Relaxed structures from a DFT study of interstitial H in amorphous In-Ga oxide (In:Ga = 2:1)

They can include metastable forms and reference structures, such as a clean host or a free molecule. Learned potentials proposed many of the starting structures, and made any amorphous part.

A periodic cell (Ga24In48O108), relaxed in r2SCAN:
180
Lattice="13.2524 0 0 0 13.2524 0 0 0 13.2524" pbc="T T T"
O 13.116 0.916 0.107
O 9.824 6.76 0.059
O 6.642 10.96 0.208
O 10.452 2.187 0.506
O 11.956 4.595 0.544
Ga 12.22 2.664 0.565
Ga 0.508 5.23 0.563
Ga 10.153 5.004 0.721
O 11.727 11.392 0.668
Ga 3.801 7.539 0.844
O 4.835 9.105 0.823
In 4.07 0.241 0.868
O 1.749 3.906 0.868
O 9.44 9.574 0.856
O 1.106 10.159 0.861
O 3.268 11.635 1.077
O 7.389 6.791 1.299
O 8.383 12.78 1.313
Ga 12.382 12.957 1.269
O 4.482 5.942 1.443
O 2.723 1.661 1.511
In 3.685 3.878 1.623
In 9.198 7.781 1.897
In 0.716 8.313 1.872
In 9.898 11.314 1.874
O 7.532 2.559 1.973
O 0.795 6.246 2.033
In 9.296 1.269 2.083
Ga 1.713 11.373 2.072
In 6.555 11.422 2.243
O 12.802 2.444 2.309
O 2.856 8.281 2.308
Ga 5.966 6.522 2.425
O 9.669 5.289 2.454
O 5.368 13.201 2.51
O 11.006 13.218 2.536
O 11.308 7.758 2.615
O 0.492 12.724 2.575
In 1.326 1.524 3.086
O 4.7 3.079 3.211
O 8.204 10.656 3.23
Ga 4.119 9.191 3.379
In 6.224 1.607 3.532
O 5.647 8.008 3.461
In 8.219 4.277 3.57
O 0.237 9.411 3.62
O 2.567 10.884 3.577
O 10.005 2.615 3.728
O 6.351 5.255 3.714
O 5.184 10.7 3.666
O 10.925 10.746 3.742
Ga 11.839 2.919 3.822
Ga 11.708 9.079 3.842
In 1.091 5.205 3.868
O 8.86 7.632 3.931
O 8.437 0.342 4.135
In 10.77 6.206 4.101
O 1.71 3.274 4.173
O 12.256 4.672 4.18
O 3.364 5.563 4.312
In 3.966 12.379 4.272
In 12.108 12.535 4.333
Ga 4.825 4.439 4.481
O 2.492 0.641 4.577
O 12.547 1.4 4.759
O 7.42 2.808 4.844
In 7.191 8.271 4.872
In 9.044 11.57 4.862
O 0.886 6.908 5.024
O 5.3 0.515 5.114
Ga 8.954 1.826 5.127
O 9.361 5.114 5.227
O 3.48 8.807 5.171
In 1.544 10.121 5.239
O 11.417 7.939 5.349
O 0.092 11.581 5.715
In 2.784 2.345 5.797
In 2.82 6.891 5.822
O 10.651 12.361 5.937
O 4.541 3.458 5.995
O 3.157 11.418 6.117
O 9.027 9.767 6.169
O 6.968 6.642 6.325
O 6.389 9.563 6.269
In 6.367 0.041 6.724
Ga 8.641 5.896 6.687
Ga 10.339 8.636 6.719
O 8.083 12.155 6.721
O 9.689 1.723 6.786
In 12.716 1.677 6.803
In 13.161 7.505 6.819
In 4.433 9.849 6.778
O 1.408 8.955 7.021
O 1.146 2.829 7.138
Ga 7.67 10.417 7.31
O 11.871 3.448 7.372
Ga 9.957 13.228 7.436
O 1.496 5.861 7.474
O 4.049 6.738 7.486
O 9.363 7.372 7.588
O 11.862 9.168 7.649
In 12.589 11.519 7.634
O 3.375 1.37 7.72
O 5.302 11.819 7.712
O 6.739 1.65 7.848
Ga 0.055 4.622 7.818
O 12.072 6.07 7.813
Ga 5.833 6.484 7.782
In 3.177 12.565 7.837
O 11.858 0.252 7.978
In 5.102 2.97 7.981
O 9.12 4.872 8.169
O 6.208 4.754 8.297
In 10.19 3.074 8.444
O 3.388 4.006 8.633
O 1.29 11.598 8.6
Ga 2.91 5.828 8.784
O 3.918 9.74 8.78
O 9.166 0.017 9.084
In 1.803 9.531 9.073
O 7.412 10.156 9.069
O 11.124 11.111 9.092
In 1.979 2.593 9.19
O 6.14 7.568 9.227
In 10.536 6.158 9.284
O 0.584 4.191 9.535
Ga 11.528 9.386 9.588
O 2.339 7.587 9.735
In 5.441 11.062 9.723
In 7.445 1.116 9.777
O 8.668 2.815 9.832
In 7.592 4.603 9.772
In 8.031 8.262 9.813
O 10.196 8.172 9.949
O 3.652 12.53 9.888
O 0.869 1.066 10.126
O 5.551 2.379 10.127
O 13.24 9.046 10.182
O 10.975 4.06 10.353
O 3.935 5.813 10.405
In 10.568 12.5 10.5
O 8.538 6.288 10.563
In 4.464 7.8 10.631
O 6.349 12.761 10.629
In 1.646 12.431 10.68
O 12.112 6.385 10.774
O 11.02 1.221 10.942
Ga 12.757 4.55 10.988
In 4.488 0.828 11.072
O 2.998 2.658 11.108
In 4.558 4.066 11.196
O 12.758 12.304 11.311
Ga 12.76 1.037 11.402
In 1.022 7.431 11.372
O 4.897 9.853 11.392
O 1.793 10.488 11.418
O 6.607 4.477 11.649
In 9.776 2.721 11.734
O 11.058 9.743 11.695
O 7.925 9.026 11.802
O 9.174 11.831 11.877
O 8.033 1.495 12.02
O 13.087 2.924 12.061
O 0.87 5.479 12.06
In 11.196 7.665 12.109
O 5.873 7.428 12.213
O 2.77 0.275 12.3
Ga 9.315 10.085 12.345
In 12.983 10.418 12.435
In 7.589 6.209 12.511
O 2.84 7.936 12.554
In 7.404 12.76 12.602
Ga 6.196 9.255 12.72
In 1.873 2.192 12.807
O 5.651 0.783 12.928
In 3.215 10.098 12.898
O 8.822 4.256 12.954
O 13.051 8.172 13.028
In 6.811 2.803 13.177
O 4.773 3.357 13.222

A periodic cell (Ga24HIn48O108, charge +1), relaxed in r2SCAN:
181
Lattice="13.2524 0 0 0 13.2524 0 0 0 13.2524" pbc="T T T"
O 9.833 6.751 0.035
O 6.663 10.931 0.135
O 13.163 0.932 0.16
O 10.499 2.198 0.519
Ga 12.256 2.689 0.64
O 11.992 4.617 0.573
Ga 0.553 5.248 0.617
Ga 10.178 5.004 0.713
O 11.758 11.395 0.684
In 4.095 0.228 0.816
Ga 3.807 7.531 0.829
O 4.874 9.066 0.756
O 9.454 9.576 0.813
O 1.773 3.903 0.941
O 1.121 10.146 0.906
O 3.284 11.625 1.049
O 7.381 6.852 1.214
O 8.442 12.789 1.231
Ga 12.443 12.942 1.301
O 4.513 5.942 1.41
O 2.747 1.642 1.496
In 3.738 3.9 1.614
In 9.916 11.321 1.847
O 7.565 2.534 1.941
In 9.201 7.792 1.86
In 0.728 8.311 1.941
In 9.35 1.258 2.088
O 0.819 6.241 2.101
Ga 1.762 11.379 2.087
In 6.585 11.386 2.174
O 2.885 8.283 2.3
O 12.874 2.479 2.375
O 9.665 5.317 2.43
Ga 6.005 6.534 2.38
O 5.423 13.178 2.397
O 11.071 13.233 2.531
O 11.336 7.786 2.602
O 0.551 12.73 2.602
In 1.394 1.529 3.124
O 4.674 3.045 3.229
O 8.245 10.685 3.172
Ga 4.142 9.154 3.399
In 6.262 1.59 3.464
O 5.646 7.953 3.486
In 8.269 4.27 3.585
O 6.38 5.219 3.622
O 5.241 10.636 3.608
O 2.616 10.881 3.592
O 10.041 2.672 3.727
O 0.237 9.421 3.696
O 10.935 10.774 3.737
Ga 11.692 9.103 3.846
Ga 11.873 2.918 3.886
In 1.108 5.136 3.921
O 8.853 7.609 3.88
O 8.677 0.344 4.059
In 10.782 6.22 4.065
O 12.269 4.685 4.206
In 4.098 12.33 4.221
O 3.341 5.531 4.284
In 12.098 12.54 4.342
Ga 4.865 4.468 4.441
O 2.689 0.619 4.476
O 1.617 3.182 4.459
O 12.52 1.376 4.815
O 7.458 2.768 4.804
In 9.039 11.599 4.843
O 5.672 0.229 4.932
In 7.218 8.244 4.883
O 0.868 6.888 5.022
Ga 9.004 1.821 5.118
O 9.409 5.131 5.231
O 3.468 8.841 5.191
In 1.564 10.211 5.26
O 11.325 7.974 5.352
In 3.027 2.233 5.773
In 2.811 6.918 5.775
O 0.17 11.737 5.761
O 4.669 3.506 5.962
O 10.7 12.234 6.042
O 8.888 9.794 6.081
O 3.231 11.501 6.177
O 6.984 6.547 6.274
O 6.339 9.389 6.334
O 8.066 12.319 6.642
Ga 8.676 5.887 6.7
In 13.065 7.59 6.715
Ga 10.202 8.703 6.716
O 9.791 1.73 6.767
In 4.42 9.881 6.816
In 6.126 0.132 6.872
In 12.811 1.466 6.854
O 1.348 8.979 6.987
Ga 7.464 10.602 7.205
O 4.17 1.073 7.285
O 1.565 1.496 7.376
O 12.227 3.356 7.442
O 1.474 5.833 7.446
O 4.05 6.661 7.425
Ga 9.824 13.202 7.426
O 9.265 7.42 7.631
O 11.771 9.208 7.612
In 12.395 11.494 7.572
In 2.656 12.863 7.646
Ga 5.856 6.52 7.738
O 6.911 1.726 7.847
O 11.995 6.178 7.823
O 5.762 11.494 7.761
Ga 13.234 4.841 7.949
In 5.19 2.99 7.956
O 11.722 0.249 8.09
O 9.225 4.827 8.138
O 6.208 4.806 8.347
In 10.357 3.051 8.397
O 3.244 3.826 8.37
O 1.125 11.598 8.592
Ga 2.924 5.717 8.683
O 3.81 9.756 8.787
In 1.722 9.515 9.036
O 7.963 10.176 8.954
O 6.142 7.746 9.091
O 11.067 11.058 9.144
O 9.079 13.103 9.11
In 1.88 2.624 9.326
In 10.538 6.105 9.379
H 8.435 10.921 9.364
O 0.638 4.291 9.58
Ga 11.522 9.354 9.605
O 3.506 12.726 9.647
In 7.651 4.49 9.731
O 2.355 7.563 9.714
In 8.092 8.171 9.729
In 5.078 11.21 9.738
In 7.482 1.104 9.771
O 8.798 2.76 9.79
O 10.242 8.104 10.009
O 5.554 2.429 10.093
O 0.849 1.091 10.245
O 4.001 5.731 10.227
O 13.236 8.984 10.155
O 11.062 4.048 10.302
O 8.538 6.216 10.505
In 4.435 7.787 10.526
In 10.616 12.518 10.491
O 6.241 12.772 10.572
In 1.6 12.418 10.657
O 12.152 6.353 10.841
In 4.477 0.886 11.023
O 11.037 1.222 10.97
O 3.007 2.732 11.134
Ga 12.797 4.555 11.077
In 4.622 4.098 11.239
O 4.855 9.869 11.347
In 1.05 7.411 11.371
O 1.783 10.496 11.421
O 12.753 12.304 11.362
Ga 12.748 1.025 11.507
O 6.674 4.44 11.635
In 9.807 2.71 11.736
O 7.932 8.986 11.715
O 11.083 9.74 11.705
O 9.114 11.774 11.738
O 8.051 1.472 11.96
O 13.105 2.937 12.112
O 0.941 5.47 12.114
O 5.869 7.404 12.066
O 2.815 0.274 12.242
In 11.243 7.677 12.153
Ga 9.307 10.059 12.301
In 7.603 6.21 12.459
O 2.856 7.914 12.531
In 12.996 10.408 12.478
Ga 6.197 9.229 12.624
In 7.404 12.745 12.562
In 1.893 2.193 12.838
O 5.67 0.808 12.871
O 8.876 4.245 12.922
In 3.211 10.067 12.9
O 13.096 8.172 13.045
In 6.851 2.769 13.168
O 4.819 3.367 13.223

A periodic cell (Ga24HIn48O108, charge +1), relaxed in HSE06:
181
Lattice="13.2524 0 0 0 13.2524 0 0 0 13.2524" pbc="T T T"
O 9.849 6.76 0.048
O 6.649 10.955 0.135
O 13.153 0.939 0.168
O 10.494 2.211 0.52
Ga 12.25 2.693 0.644
O 11.995 4.618 0.594
Ga 0.555 5.249 0.624
Ga 10.176 5.007 0.714
O 4.884 9.077 0.734
O 11.747 11.418 0.696
In 4.088 0.218 0.803
O 9.434 9.591 0.82
O 1.802 3.918 0.909
Ga 3.832 7.545 0.852
O 1.097 10.146 0.947
O 3.265 11.624 1.03
O 7.387 6.825 1.207
O 8.474 12.807 1.202
Ga 12.443 12.955 1.321
O 4.524 5.953 1.429
O 2.753 1.645 1.469
In 3.758 3.912 1.574
In 9.911 11.336 1.846
O 7.549 2.507 1.92
In 9.187 7.803 1.85
In 0.776 8.308 1.952
In 9.35 1.263 2.086
O 0.825 6.241 2.113
Ga 1.764 11.389 2.092
In 6.568 11.391 2.17
O 2.912 8.293 2.318
O 12.886 2.48 2.375
O 9.652 5.291 2.432
Ga 6.025 6.528 2.393
O 5.416 13.181 2.381
O 11.077 13.245 2.546
O 11.29 7.781 2.612
O 0.564 12.748 2.596
In 1.416 1.547 3.097
O 4.672 3.072 3.198
O 8.239 10.74 3.157
In 6.241 1.602 3.443
Ga 4.152 9.147 3.431
O 5.658 7.957 3.485
In 8.262 4.282 3.603
O 6.371 5.217 3.643
O 5.219 10.649 3.595
O 2.599 10.895 3.605
O 10.045 2.675 3.722
O 0.24 9.358 3.716
O 10.943 10.776 3.724
Ga 11.686 9.101 3.835
Ga 11.876 2.918 3.879
In 1.102 5.135 3.943
O 8.808 7.603 3.856
In 10.772 6.216 4.043
O 8.702 0.345 4.055
O 12.262 4.688 4.188
In 4.088 12.339 4.218
O 3.323 5.541 4.33
O 2.705 0.641 4.442
Ga 4.836 4.467 4.44
In 12.075 12.555 4.357
O 1.618 3.179 4.456
O 12.497 1.385 4.835
O 7.463 2.757 4.772
In 9.034 11.609 4.836
O 5.671 0.233 4.907
In 7.208 8.223 4.899
Ga 9.013 1.822 5.103
O 0.86 6.839 5.091
O 9.407 5.149 5.226
O 3.466 8.837 5.212
O 11.307 7.974 5.342
In 1.552 10.215 5.259
In 3.014 2.213 5.778
In 2.797 6.925 5.815
O 0.14 11.71 5.75
O 4.655 3.477 5.95
O 10.684 12.239 6.034
O 8.879 9.798 6.057
O 3.222 11.521 6.167
O 6.999 6.548 6.297
O 6.333 9.403 6.313
O 8.059 12.317 6.626
Ga 8.698 5.9 6.703
In 13.024 7.615 6.71
Ga 10.191 8.718 6.702
In 6.123 0.118 6.842
O 9.774 1.748 6.769
In 4.429 9.922 6.792
In 12.817 1.499 6.856
O 1.325 8.973 6.974
Ga 7.468 10.604 7.187
O 4.166 1.046 7.261
O 1.562 1.484 7.385
O 4.067 6.613 7.425
Ga 9.831 13.22 7.412
O 12.228 3.374 7.455
O 1.511 5.805 7.505
O 9.28 7.425 7.616
O 11.75 9.23 7.597
In 12.406 11.51 7.578
In 2.661 12.853 7.663
O 6.892 1.69 7.845
Ga 5.869 6.498 7.751
O 5.777 11.5 7.761
In 5.201 2.957 7.938
O 12.021 6.197 7.852
Ga 13.245 4.854 7.98
O 11.733 0.257 8.053
O 9.238 4.846 8.146
In 10.355 3.07 8.394
O 3.264 3.756 8.383
O 6.206 4.78 8.36
O 1.131 11.595 8.595
Ga 2.982 5.629 8.661
O 3.788 9.827 8.733
O 7.998 10.151 8.915
In 1.728 9.505 9.012
O 6.147 7.723 9.101
O 9.096 13.11 9.098
O 11.131 11.068 9.173
In 1.871 2.605 9.35
In 10.536 6.122 9.386
H 8.428 10.9 9.35
O 0.626 4.255 9.598
Ga 11.535 9.345 9.6
In 7.665 4.492 9.729
In 8.088 8.177 9.75
In 5.062 11.218 9.726
O 3.494 12.728 9.659
In 7.485 1.092 9.758
O 8.79 2.758 9.774
O 2.421 7.645 9.787
O 10.233 8.119 9.998
O 5.542 2.401 10.083
O 13.249 8.933 10.105
O 3.98 5.703 10.235
O 0.85 1.081 10.275
O 11.054 4.026 10.298
O 8.527 6.223 10.507
In 4.455 7.755 10.537
In 10.609 12.516 10.492
O 6.241 12.766 10.562
In 1.589 12.407 10.669
O 12.098 6.33 10.853
In 4.481 0.871 11.025
O 11.031 1.205 10.994
O 3.007 2.728 11.141
Ga 12.784 4.554 11.085
In 4.639 4.065 11.212
O 4.844 9.866 11.324
In 1.083 7.446 11.391
O 12.753 12.302 11.384
Ga 12.741 1.012 11.527
O 1.748 10.508 11.471
O 6.682 4.427 11.616
In 9.802 2.704 11.727
O 7.924 9.027 11.702
O 11.097 9.715 11.726
O 9.12 11.767 11.73
O 8.044 1.471 11.943
O 13.106 2.942 12.126
O 0.899 5.513 12.119
O 5.89 7.413 12.057
O 2.821 0.279 12.237
In 11.269 7.667 12.173
Ga 9.322 10.057 12.303
In 7.594 6.183 12.458
In 12.985 10.422 12.522
O 2.846 7.922 12.591
Ga 6.194 9.253 12.603
In 7.415 12.743 12.556
In 1.89 2.191 12.828
O 5.666 0.795 12.864
O 8.892 4.252 12.902
In 3.21 10.061 12.896
O 13.11 8.187 13.043
In 6.848 2.743 13.158
O 4.849 3.386 13.205

A periodic cell (Ga24HIn48O108, charge +1), relaxed in r2SCAN:
181
Lattice="13.2524 0 0 0 13.2524 0 0 0 13.2524" pbc="T T T"
O 9.77 6.668 0.133
O 13.13 0.915 0.16
O 6.711 10.898 0.181
O 11.96 4.639 0.549
O 10.458 2.309 0.572
Ga 12.251 2.684 0.631
Ga 0.53 5.25 0.641
O 11.759 11.318 0.625
In 4.106 0.254 0.802
Ga 10.12 4.883 0.771
Ga 3.765 7.526 0.816
O 4.827 9.069 0.794
O 1.776 3.922 0.862
O 9.577 9.491 0.851
O 1.142 10.164 0.908
O 3.319 11.644 1.05
O 7.344 6.86 1.231
O 8.439 12.742 1.262
Ga 12.461 12.858 1.258
O 4.45 5.916 1.359
O 2.733 1.66 1.472
In 3.716 3.863 1.587
O 7.567 2.519 1.945
In 9.161 7.746 1.947
In 9.943 11.265 1.896
In 0.749 8.338 2.015
In 9.361 1.207 2.102
O 0.784 6.241 2.124
Ga 1.796 11.396 2.072
In 6.655 11.435 2.218
Ga 5.939 6.474 2.326
O 2.862 8.255 2.309
O 12.887 2.531 2.364
O 5.423 13.184 2.386
O 9.636 5.288 2.474
O 11.095 13.171 2.486
O 0.563 12.722 2.579
O 11.27 7.75 2.723
In 1.382 1.53 3.116
O 4.633 3.053 3.231
O 8.283 10.653 3.241
Ga 4.122 9.205 3.339
In 6.208 1.604 3.45
O 5.556 7.915 3.393
In 8.216 4.178 3.504
O 6.346 5.183 3.575
O 5.283 10.636 3.613
O 2.642 10.838 3.571
O 10.047 2.625 3.696
O 0.221 9.406 3.765
O 10.954 10.744 3.792
Ga 11.868 2.925 3.881
In 1.083 5.142 3.953
O 8.773 7.572 3.957
Ga 11.678 9.056 3.976
O 8.734 0.281 4.07
In 10.701 6.199 4.186
In 4.107 12.32 4.228
O 12.231 4.687 4.265
O 3.32 5.555 4.301
In 12.118 12.536 4.341
O 2.7 0.62 4.446
O 1.611 3.185 4.45
Ga 4.827 4.481 4.452
O 12.549 1.388 4.795
O 7.446 2.71 4.793
In 7.034 8.137 4.807
O 5.684 0.221 4.905
In 9.085 11.544 4.944
O 0.867 6.907 5.014
Ga 9.013 1.784 5.095
O 9.311 4.976 5.209
O 3.583 8.864 5.171
In 1.597 10.229 5.29
O 11.287 7.949 5.493
In 3.002 2.227 5.777
In 2.811 7 5.752
O 0.205 11.75 5.76
O 4.653 3.497 5.96
O 10.755 12.332 6.026
O 6.718 6.383 6.163
O 3.247 11.486 6.164
O 6.527 9.331 6.391
O 9.13 10.014 6.512
Ga 8.401 5.674 6.579
O 9.805 1.781 6.747
In 13.122 7.578 6.748
O 8.114 12.397 6.706
In 6.18 0.191 6.832
In 12.803 1.484 6.848
In 4.544 9.904 6.782
H 8.091 8.016 6.987
Ga 10.315 8.735 7.036
O 1.511 8.897 6.958
O 8.876 7.45 7.068
O 4.181 1.087 7.263
Ga 9.851 0 7.425
O 1.562 1.485 7.388
O 3.953 6.627 7.437
Ga 7.548 10.673 7.401
O 12.177 3.367 7.468
O 1.363 5.855 7.473
O 12.033 9.287 7.617
In 12.434 11.519 7.591
O 5.734 11.558 7.616
Ga 5.734 6.428 7.738
In 2.737 12.845 7.671
O 6.908 1.779 7.849
O 11.916 6.227 7.875
In 5.143 2.975 7.972
Ga 13.141 4.861 7.991
O 11.756 0.263 8.107
O 9.179 4.963 8.127
O 6.238 4.745 8.297
In 10.273 3.129 8.355
O 3.185 3.836 8.351
O 1.185 11.575 8.583
Ga 2.832 5.718 8.697
O 3.935 9.696 8.773
In 1.807 9.523 9.005
O 9.139 0.038 9.12
O 6.131 7.543 9.134
O 10.085 8.295 9.11
O 7.407 10.215 9.177
O 11.12 11.06 9.179
In 1.832 2.641 9.333
In 10.502 6.176 9.466
O 0.584 4.324 9.616
O 3.581 12.655 9.647
O 2.329 7.566 9.704
Ga 11.54 9.348 9.659
In 5.378 11.088 9.684
In 7.479 1.171 9.771
O 8.764 2.873 9.8
In 7.641 4.628 9.751
In 7.96 8.337 9.805
O 5.528 2.424 10.109
O 3.947 5.718 10.225
O 0.017 9.045 10.236
O 0.858 1.082 10.277
O 11.03 4.1 10.325
O 8.594 6.375 10.522
In 4.423 7.781 10.518
In 10.543 12.509 10.471
In 1.655 12.408 10.638
O 6.3 12.793 10.57
O 12.007 6.475 10.919
In 4.507 0.82 10.995
O 11.016 1.183 11.056
O 2.982 2.751 11.122
Ga 12.736 4.589 11.111
In 4.605 4.093 11.239
O 12.784 12.26 11.349
In 1.056 7.461 11.376
O 4.886 9.871 11.371
O 1.825 10.492 11.415
Ga 12.74 0.969 11.509
O 6.651 4.53 11.602
O 10.974 9.441 11.596
In 9.805 2.723 11.723
O 7.945 8.886 11.855
O 9.19 11.737 11.855
O 8.073 1.47 11.958
O 13.077 2.937 12.114
O 0.824 5.542 12.122
O 5.827 7.41 12.095
O 2.831 0.276 12.232
Ga 9.313 10.002 12.351
In 13.031 10.378 12.415
In 7.599 6.275 12.473
In 11.322 7.583 12.533
O 2.851 7.926 12.507
In 7.422 12.718 12.551
Ga 6.167 9.223 12.682
In 1.87 2.18 12.798
O 5.697 0.793 12.865
O 8.801 4.23 12.919
In 3.239 10.096 12.886
In 6.878 2.781 13.147
O 13.16 8.204 13.143
O 4.858 3.363 13.22

A periodic cell (Ga24HIn48O108, charge +1), relaxed in HSE06:
181
Lattice="13.2524 0 0 0 13.2524 0 0 0 13.2524" pbc="T T T"
O 9.796 6.69 0.137
O 13.125 0.917 0.164
O 6.691 10.926 0.18
O 10.459 2.285 0.56
Ga 12.242 2.682 0.633
O 11.964 4.632 0.576
Ga 0.534 5.247 0.642
O 11.746 11.348 0.646
In 4.103 0.244 0.791
O 1.8 3.934 0.836
Ga 10.127 4.904 0.764
Ga 3.792 7.537 0.838
O 4.843 9.077 0.77
O 9.55 9.518 0.866
O 1.114 10.161 0.956
O 3.295 11.644 1.028
O 7.362 6.821 1.228
O 8.457 12.758 1.245
Ga 12.458 12.88 1.284
O 2.741 1.663 1.444
O 4.468 5.927 1.377
In 3.735 3.874 1.547
O 7.562 2.516 1.931
In 9.157 7.759 1.934
In 9.938 11.284 1.907
In 0.784 8.334 2.021
In 9.36 1.213 2.102
O 0.796 6.242 2.127
Ga 1.796 11.403 2.081
In 6.647 11.453 2.211
Ga 5.962 6.474 2.341
O 2.888 8.27 2.317
O 12.894 2.516 2.362
O 5.424 13.198 2.369
O 9.63 5.272 2.468
O 11.096 13.182 2.512
O 0.576 12.74 2.576
O 11.242 7.748 2.727
In 1.405 1.546 3.086
O 4.642 3.077 3.193
O 8.277 10.709 3.235
In 6.198 1.617 3.433
O 5.579 7.928 3.392
Ga 4.134 9.205 3.364
In 8.21 4.188 3.502
O 6.342 5.191 3.604
O 5.261 10.661 3.588
O 2.629 10.852 3.585
O 10.053 2.628 3.692
O 0.23 9.348 3.78
O 10.962 10.744 3.785
Ga 11.875 2.92 3.876
O 8.746 7.58 3.932
In 1.084 5.138 3.962
Ga 11.678 9.055 3.965
O 8.74 0.295 4.067
O 12.232 4.686 4.239
In 10.705 6.195 4.157
In 4.096 12.331 4.226
O 3.311 5.562 4.329
O 2.709 0.638 4.414
O 1.616 3.182 4.438
Ga 4.803 4.472 4.445
In 12.095 12.552 4.362
O 12.526 1.396 4.822
O 7.451 2.711 4.764
In 7.035 8.117 4.825
O 5.67 0.239 4.886
In 9.073 11.562 4.94
Ga 9.019 1.796 5.084
O 0.872 6.853 5.076
O 9.316 4.997 5.191
O 3.583 8.862 5.182
In 1.581 10.235 5.287
O 11.29 7.948 5.48
In 2.983 2.205 5.779
In 2.81 7.006 5.772
O 0.17 11.723 5.756
O 4.628 3.472 5.946
O 10.73 12.339 6.015
O 6.753 6.4 6.211
O 3.231 11.505 6.154
O 6.509 9.358 6.353
O 9.115 10.017 6.493
Ga 8.438 5.687 6.577
O 8.102 12.397 6.694
In 6.173 0.188 6.804
O 9.78 1.797 6.754
In 13.102 7.577 6.758
In 4.544 9.941 6.757
In 12.808 1.508 6.857
O 1.486 8.895 6.942
H 8.124 8.002 7.009
Ga 10.32 8.759 7.004
O 8.919 7.457 7.061
O 4.168 1.071 7.248
Ga 9.848 0.013 7.411
O 1.556 1.475 7.397
O 3.961 6.59 7.433
Ga 7.536 10.673 7.38
O 12.173 3.376 7.478
O 1.362 5.865 7.552
O 12.013 9.293 7.607
In 12.449 11.525 7.606
O 5.734 11.574 7.605
In 2.745 12.832 7.691
Ga 5.738 6.413 7.761
O 6.876 1.755 7.85
O 11.913 6.228 7.889
In 5.132 2.957 7.958
Ga 13.135 4.867 8.028
O 11.758 0.26 8.072
O 9.176 4.964 8.129
O 6.211 4.727 8.33
In 10.273 3.139 8.359
O 3.184 3.802 8.367
O 1.191 11.565 8.59
Ga 2.861 5.68 8.698
O 3.915 9.766 8.719
In 1.817 9.504 8.974
O 9.142 0.029 9.107
O 6.122 7.541 9.147
O 10.074 8.304 9.144
O 7.381 10.192 9.145
O 11.172 11.065 9.206
In 1.825 2.627 9.357
In 10.48 6.187 9.464
O 0.562 4.282 9.635
In 7.644 4.612 9.747
Ga 11.555 9.338 9.66
In 5.379 11.078 9.666
O 3.566 12.654 9.66
In 7.476 1.155 9.755
O 8.756 2.859 9.785
O 2.405 7.614 9.754
In 7.949 8.343 9.824
O 5.508 2.392 10.1
O 3.936 5.69 10.244
O 0.039 8.969 10.165
O 0.863 1.07 10.305
O 11.014 4.077 10.318
O 8.569 6.369 10.515
In 10.531 12.507 10.463
In 4.445 7.738 10.553
O 6.301 12.78 10.56
In 1.649 12.39 10.653
O 11.952 6.438 10.922
In 4.514 0.793 10.995
O 11.016 1.165 11.06
O 2.973 2.754 11.132
Ga 12.716 4.586 11.117
In 4.62 4.055 11.217
O 4.883 9.857 11.35
In 1.095 7.494 11.39
O 12.796 12.252 11.374
Ga 12.735 0.949 11.524
O 1.787 10.492 11.472
O 6.66 4.506 11.591
O 11.008 9.445 11.616
In 9.803 2.708 11.714
O 7.953 8.932 11.844
O 9.192 11.736 11.843
O 8.064 1.47 11.943
O 13.073 2.943 12.129
O 0.779 5.587 12.125
O 5.868 7.417 12.093
O 2.842 0.28 12.226
Ga 9.341 10.009 12.357
In 7.598 6.238 12.473
In 11.35 7.577 12.517
O 2.861 7.926 12.546
In 13.025 10.4 12.476
In 7.431 12.718 12.546
Ga 6.178 9.244 12.665
In 1.866 2.177 12.788
O 5.694 0.779 12.857
O 8.829 4.233 12.902
In 3.251 10.089 12.88
In 6.88 2.757 13.143
O 13.168 8.224 13.131
O 4.886 3.376 13.205
